Relaxed structures from a DFT study of Si at the coincidence interface of Rh(111) with O-terminated α-quartz SiO2(0001)

They can include metastable forms and reference structures, such as a clean host or a free molecule. Learned potentials proposed many of the starting structures, and made any amorphous part.

A slab (O48Rh92Si21, net moment 4.6 μB), relaxed in r2SCAN with the first 25 atoms held:
161
Lattice="9.4058 2.3273 0 -6.7184 6.982 0 0 0 39.36" pbc="T T F"
Si 6.759 2.801 15.211
Si -1.368 5.138 15.159
Si 3.538 5.823 15.162
Si 2.086 1.313 15.308
O 3.373 4.377 15.846
O -1.417 3.805 16.044
O 6.399 4.162 15.973
O -1.533 6.417 16.189
O -4.511 6.906 16.183
O 1.36 2.375 16.344
O -0.164 8.589 16.314
O 3.611 6.901 16.414
Rh -2.983 6.443 17.659
Rh 3.714 4.147 17.835
Rh -0.254 1.803 17.93
Rh 5.121 1.808 17.916
Rh 1.062 4.144 17.946
Rh 6.403 4.155 17.924
Rh -0.327 6.392 17.92
Rh 5.032 6.444 17.935
Rh -5.687 6.505 17.917
Rh 1.053 8.769 17.938
Rh 2.431 1.874 18.037
Rh -1.655 4.065 17.965
Rh 2.333 6.461 17.959
O -1.007 1.523 6.525
O 3.759 2.568 6.522
O -4.147 4.896 6.541
O 0.38 6.108 6.5
O 3.198 3.74 7.469
O -4.701 6.045 7.519
O -0.065 7.27 7.524
O -1.518 2.645 7.56
Si 0.859 6.036 8.043
Si -0.591 1.414 8.086
Si 4.125 2.561 8.099
Si -3.801 4.83 8.12
O 2.368 6.277 8.491
O 0.896 1.686 8.586
O 5.584 2.908 8.636
O -2.351 5.137 8.697
O 3.456 1.51 9.123
O 8.156 2.642 9.066
O 0.23 5.002 9.106
O 4.898 6.105 9.117
Si 1.97 1.364 9.743
Si 6.691 2.545 9.748
Si 3.394 5.96 9.692
Si -1.219 4.814 9.792
O 3.217 4.478 10.316
O -4.935 6.851 10.319
O -0.269 8.047 10.334
O -1.295 3.298 10.352
O 3.126 7.01 10.893
O 1.786 2.401 10.976
O 6.607 3.58 10.986
O -1.406 5.822 11.043
Si -5.677 6.042 11.511
Si -2.098 2.58 11.568
Si 2.478 3.737 11.56
Si -0.884 7.244 11.599
O -3.243 3.576 12.082
O 1.358 4.684 12.221
O 2.532 9.228 12.166
O -2.123 8.009 12.301
O 3.555 3.381 12.708
O -4.617 5.714 12.672
O 0.302 7.035 12.678
O -1.087 2.246 12.791
Si -3.703 4.544 13.283
Si -0.312 0.957 13.398
Si 4.353 2.175 13.425
Si 1.047 5.783 13.368
O 5.796 2.666 13.923
O 1.147 1.295 13.987
O -2.453 5.268 13.987
O 2.384 6.27 14.119
O 4.922 5.984 14.359
O 0.096 5.159 14.495
O 8.267 2.674 14.642
O 3.553 1.639 14.726
Rh 5.074 3.373 20.045
Rh 7.77 3.383 20.048
Rh 1.03 5.691 20.044
Rh 1.055 1.028 20.119
Rh 3.757 1.039 20.055
Rh -3.013 3.375 20.059
Rh -0.313 3.373 20.116
Rh 2.403 3.378 20.121
Rh -4.315 5.702 20.072
Rh -1.672 5.696 20.061
Rh 3.727 5.69 20.124
Rh -0.296 8.009 20.128
Rh 2.403 8.04 20.058
Rh -1.64 2.572 22.278
Rh 1.047 2.578 22.29
Rh 3.737 2.573 22.259
Rh 6.424 2.576 22.284
Rh 9.105 2.571 22.258
Rh -2.988 4.914 22.256
Rh -0.308 4.899 22.289
Rh 2.389 4.911 22.283
Rh 5.076 4.903 22.268
Rh -4.327 7.227 22.271
Rh -1.629 7.23 22.293
Rh 1.042 7.225 22.274
Rh 3.733 7.228 22.298
Rh -0.296 1.802 24.472
Rh 2.396 1.798 24.477
Rh 5.075 1.797 24.479
Rh -1.644 4.129 24.475
Rh 1.044 4.13 24.476
Rh 3.732 4.119 24.466
Rh 6.418 4.126 24.467
Rh -5.672 6.459 24.474
Rh -2.983 6.455 24.474
Rh -0.299 6.454 24.485
Rh 2.389 6.458 24.476
Rh 5.077 6.454 24.478
Rh 1.044 8.784 24.475
Rh 1.043 1.027 26.671
Rh 3.732 1.028 26.682
Rh -2.988 3.35 26.661
Rh -0.298 3.351 26.683
Rh 2.387 3.364 26.671
Rh 5.08 3.356 26.669
Rh 7.769 3.356 26.671
Rh -4.328 5.676 26.681
Rh -1.642 5.682 26.68
Rh 1.044 5.685 26.678
Rh 3.738 5.685 26.681
Rh -0.293 8.012 26.697
Rh 2.396 8.007 26.664
Rh 2.387 4.894 28.849
Rh -1.629 2.592 28.854
Rh 1.055 2.576 28.869
Rh 3.724 2.581 28.857
Rh 6.425 2.581 28.859
Rh 9.115 2.582 28.851
Rh -2.978 4.906 28.857
Rh -0.301 4.902 28.868
Rh 5.077 4.9 28.851
Rh -4.334 7.241 28.861
Rh -1.647 7.237 28.874
Rh 1.041 7.229 28.86
Rh 3.73 7.237 28.859
Rh 5.093 1.918 31.033
Rh -1.657 4.129 31.018
Rh 6.418 4.142 31.013
Rh 3.74 4.157 31.009
Rh -5.681 6.437 31.013
Rh -3.067 6.381 31.035
Rh 5.067 6.446 31.009
Rh 2.392 6.466 31.014
Rh 1.045 8.778 31.017
Rh -0.375 1.754 31.068
Rh 2.473 1.753 31.105
Rh 1.051 4.207 31.074
Rh -0.239 6.442 31.06
Si 1.022 2.571 32.676
Rh -1.707 7.277 32.865
